Relaxed crystal structures

K3TaSeS3 (R3m), relaxed in r2SCAN+rVV10:
{"group": "R3m", "cell": {"a": 10.353, "c": 7.455}, "sites": [["Ta", "3a", 0, 0, 0], ["Se", "3a", 0, 0, 0.3295], ["S", "9b", 0.1178, -0.1178, -0.1109], ["K", "9b", 0.1846, -0.1846, 0.2797]]}

K3TaS4 (R3m), relaxed in r2SCAN+rVV10:
{"group": "R3m", "cell": {"a": 10.223, "c": 7.404}, "sites": [["Ta", "3a", 0, 0, 0], ["S", "3a", 0, 0, 0.3131], ["S", "9b", 0.1191, -0.1191, -0.1148], ["K", "9b", 0.1846, -0.1846, 0.2741]]}

K3TaSeS3 (R3c), relaxed in r2SCAN+rVV10:
{"group": "R3c", "cell": {"a": 10.738, "c": 14.151}, "sites": [["Ta", "6a", 0, 0, 0], ["Se", "6a", 0, 0, 0.1723], ["S", "18b", -0.1391, 0.0871, -0.0569], ["K", "18b", -0.1442, 0.2195, 0.1431]]}

Na3TaSeS3 (R3c), relaxed in r2SCAN+rVV10:
{"group": "R3c", "cell": {"a": 9.985, "c": 13.05}, "sites": [["Ta", "6a", 0, 0, 0], ["Se", "6a", 0, 0, 0.1864], ["S", "18b", -0.1532, 0.0894, -0.0614], ["Na", "18b", -0.1448, 0.2201, 0.1445]]}

K3SbSeS3 (R3c), relaxed in r2SCAN+rVV10:
{"group": "R3c", "cell": {"a": 11.052, "c": 13.241}, "sites": [["Sb", "6a", 0, 0, 0], ["Se", "6a", 0, 0, 0.188], ["S", "18b", -0.139, 0.0911, -0.0597], ["K", "18b", -0.1315, 0.211, 0.1614]]}

Na3SbSeS3 (R3c), relaxed in r2SCAN+rVV10:
{"group": "R3c", "cell": {"a": 10.068, "c": 12.903}, "sites": [["Sb", "6a", 0, 0, 0], ["Se", "6a", 0, 0, 0.1927], ["S", "18b", -0.1465, 0.1035, -0.0641], ["Na", "18b", -0.144, 0.2131, 0.1483]]}

K2NaSbSeS3 (Cm), relaxed in r2SCAN+rVV10:
{"group": "Cm", "cell": {"a": 7.138, "b": 11.046, "c": 6.364, "beta": 120.94}, "sites": [["K", "4b", 0, 0.2378, 0], ["Na", "2a", 0.2561, 0, 0.5334], ["Sb", "2a", 0.7391, 0, 0.4789], ["Se", "2a", 0.355, 0, 0.1245], ["S", "2a", 0.7102, 0, 0.8303], ["S", "4b", 0.4367, 0.3292, 0.4794]]}

Rb2NaSbSeS3 (Cm), relaxed in r2SCAN+rVV10:
{"group": "Cm", "cell": {"a": 7.17, "b": 11.562, "c": 6.545, "beta": 121.15}, "sites": [["Rb", "4b", 0, 0.2412, 0], ["Na", "2a", 0.2595, 0, 0.5277], ["Sb", "2a", 0.7484, 0, 0.487], ["Se", "2a", 0.3656, 0, 0.1406], ["S", "2a", 0.7125, 0, 0.8246], ["S", "4b", 0.4474, 0.3376, 0.4873]]}

K2NaSbS4 (I-42m), relaxed in r2SCAN+rVV10:
{"group": "I-42m", "cell": {"a": 7.685, "c": 7.041}, "sites": [["K", "4c", 0, 0.5, 0], ["Na", "2a", 0, 0, 0], ["Sb", "2b", 0, 0, 0.5], ["S", "8i", 0.1729, 0.1729, 0.2985]]}

K2NaSbSe2S2 (Fmm2), relaxed in r2SCAN+rVV10:
{"group": "Fmm2", "cell": {"a": 11.034, "b": 11.145, "c": 7.193}, "sites": [["Sb", "4a", 0, 0, 0.5], ["Na", "4a", 0, 0, 0.9866], ["K", "8b", 0.25, 0.25, 0.0053], ["Se", "8d", 0.1797, 0, 0.2894], ["S", "8c", 0, 0.1698, 0.6955]]}

K2BaSnSeS3 (Cc), relaxed in r2SCAN:
{"group": "Cc", "cell": {"a": 10.731, "b": 11.53, "c": 13.058, "beta": 143.93}, "sites": [["Sn", "4a", 0, -0.0013, 0], ["Se", "4a", -0.0011, -0.0117, 0.1928], ["S", "4a", 0.3609, -0.022, 0.1821], ["S", "4a", -0.2233, -0.1514, -0.2174], ["S", "4a", -0.1381, 0.1876, -0.1428], ["Ba", "4a", 0.507, 0.0524, 0.506], ["K", "4a", -0.2005, -0.2796, 0.0217], ["K", "4a", -0.3012, 0.2276, -0.0163]]}

K2SrSnSeS3 (Cc), relaxed in r2SCAN:
{"group": "Cc", "cell": {"a": 11.06, "b": 11.146, "c": 13.669, "beta": 147.2}, "sites": [["Sn", "4a", 0, 0.0072, 0], ["Se", "4a", 0.0171, -0.005, 0.1978], ["S", "4a", 0.3779, -0.008, 0.2004], ["S", "4a", -0.2279, -0.1464, -0.2282], ["S", "4a", -0.161, 0.196, -0.1631], ["Sr", "4a", 0.5333, 0.0517, 0.5052], ["K", "4a", -0.221, -0.2781, -0.0082], ["K", "4a", -0.2826, 0.2463, -0.0143]]}

K2LiSbSe2S2 (Fmm2), relaxed in r2SCAN+rVV10:
{"group": "Fmm2", "cell": {"a": 11.041, "b": 11.228, "c": 6.704}, "sites": [["Sb", "4a", 0, 0, 0.5], ["Li", "4a", 0, 0, 0.9819], ["K", "8b", 0.25, 0.25, -0.0045], ["Se", "8d", 0.1738, 0, 0.263], ["S", "8c", 0, 0.1643, 0.7186]]}

K2NaTaSe2S2 (Fmm2), relaxed in r2SCAN+rVV10:
{"group": "Fmm2", "cell": {"a": 11.28, "b": 10.973, "c": 7.16}, "sites": [["Ta", "4a", 0, 0, 0.5], ["Na", "4a", 0, 0, 0.9901], ["K", "8b", 0.25, 0.25, 0.0215], ["Se", "8d", 0.173, 0, 0.2997], ["S", "8c", 0, 0.1667, 0.688]]}

Rb2NaSbSe2S2 (Fmm2), relaxed in r2SCAN+rVV10:
{"group": "Fmm2", "cell": {"a": 11.272, "b": 11.696, "c": 7.228}, "sites": [["Sb", "4a", 0, 0, 0.5], ["Na", "4a", 0, 0, 0.9858], ["Rb", "8b", 0.25, 0.25, -0.0019], ["Se", "8d", 0.1748, 0, 0.2877], ["S", "8c", 0, 0.1612, 0.6966]]}

K6Na2LiSb3Se6S6 (Fmm2), relaxed in r2SCAN+rVV10:
{"group": "Fmm2", "cell": {"a": 11.038, "b": 11.192, "c": 21.095}, "sites": [["Li", "4a", 0, 0, -0.0003], ["Na", "4a", 0, 0, 0.3329], ["Na", "4a", 0, 0, 0.6692], ["Sb", "4a", 0, 0, 0.1682], ["Sb", "4a", 0, 0, 0.5061], ["Sb", "4a", 0, 0, 0.8429], ["Se", "8d", 0.1749, 0, 0.0935], ["Se", "8d", 0.1788, 0, 0.434], ["Se", "8d", 0.1794, 0, 0.7706], ["S", "8c", 0, 0.1692, 0.2352], ["S", "8c", 0, 0.1696, 0.5722], ["S", "8c", 0, 0.1649, 0.9123], ["K", "8b", 0.25, 0.25, 0.006], ["K", "8b", 0.25, 0.25, 0.1704], ["K", "8b", 0.25, 0.25, 0.3419]]}

K2NaAsSeS3 (Cm), relaxed in r2SCAN:
{"group": "Cm", "cell": {"a": 7.111, "b": 11.038, "c": 6.299, "beta": 119.83}, "sites": [["K", "4b", 0, 0.2308, 0], ["Na", "2a", 0.2512, 0, 0.538], ["As", "2a", 0.7311, 0, 0.4697], ["Se", "2a", 0.3751, 0, 0.1351], ["S", "2a", 0.7009, 0, 0.7968], ["S", "4b", 0.4112, 0.3403, 0.4669]]}

K2LiTaSe2S2 (Fmm2), relaxed in r2SCAN+rVV10:
{"group": "Fmm2", "cell": {"a": 11.181, "b": 11.163, "c": 6.625}, "sites": [["Ta", "4a", 0, 0, 0.5], ["Li", "4a", 0, 0, 0.9848], ["K", "8b", 0.25, 0.25, 0.0008], ["Se", "8d", 0.1686, 0, 0.2724], ["S", "8c", 0, 0.161, 0.7101]]}

K2NaSbSeS3 (Cmc21), relaxed in r2SCAN+rVV10:
{"group": "Cmc2_1", "cell": {"a": 10.947, "b": 11.009, "c": 7.146}, "sites": [["Sb", "4a", 0, 0.2511, 0.5], ["Na", "4a", 0, 0.2737, 0.9916], ["K", "8b", 0.2323, 0.0138, 0.0057], ["Se", "4a", 0, 0.4391, 0.3055], ["S", "4a", 0, 0.0886, 0.2852], ["S", "8b", 0.1719, 0.2424, 0.6973]]}

K2NaSbSeS3 (Pnma), relaxed in r2SCAN+rVV10:
{"group": "Pnma", "cell": {"a": 8.766, "b": 11.143, "c": 9.451}, "sites": [["Sb", "4c", 0.2068, 0.25, 0.4806], ["Se", "4c", -0.0328, 0.25, 0.6216], ["S", "4c", 0.1627, 0.25, 0.236], ["S", "8d", 0.3483, 0.0778, 0.5322], ["K", "8d", -0.0748, 0.0407, 0.2937], ["Na", "4c", 0.0961, 0.25, 0.9372]]}

K2NaSbSeS3 (P21), relaxed in r2SCAN+rVV10:
{"group": "P2_1", "cell": {"a": 7.858, "b": 7.188, "c": 7.639, "beta": 90.96}, "sites": [["Sb", "2a", 0.2593, 0.5, 0.7557], ["Na", "2a", 0.3205, 0.9949, 0.7672], ["K", "2a", 0.2375, 0.0096, 0.2473], ["K", "2a", 0.8116, 0.0112, 0.7471], ["Se", "2a", 0.4334, 0.3086, 0.5544], ["S", "2a", 0.0906, 0.2875, 0.9102], ["S", "2a", 0.4294, 0.6743, 0.9518], ["S", "2a", 0.0926, 0.719, 0.6013]]}
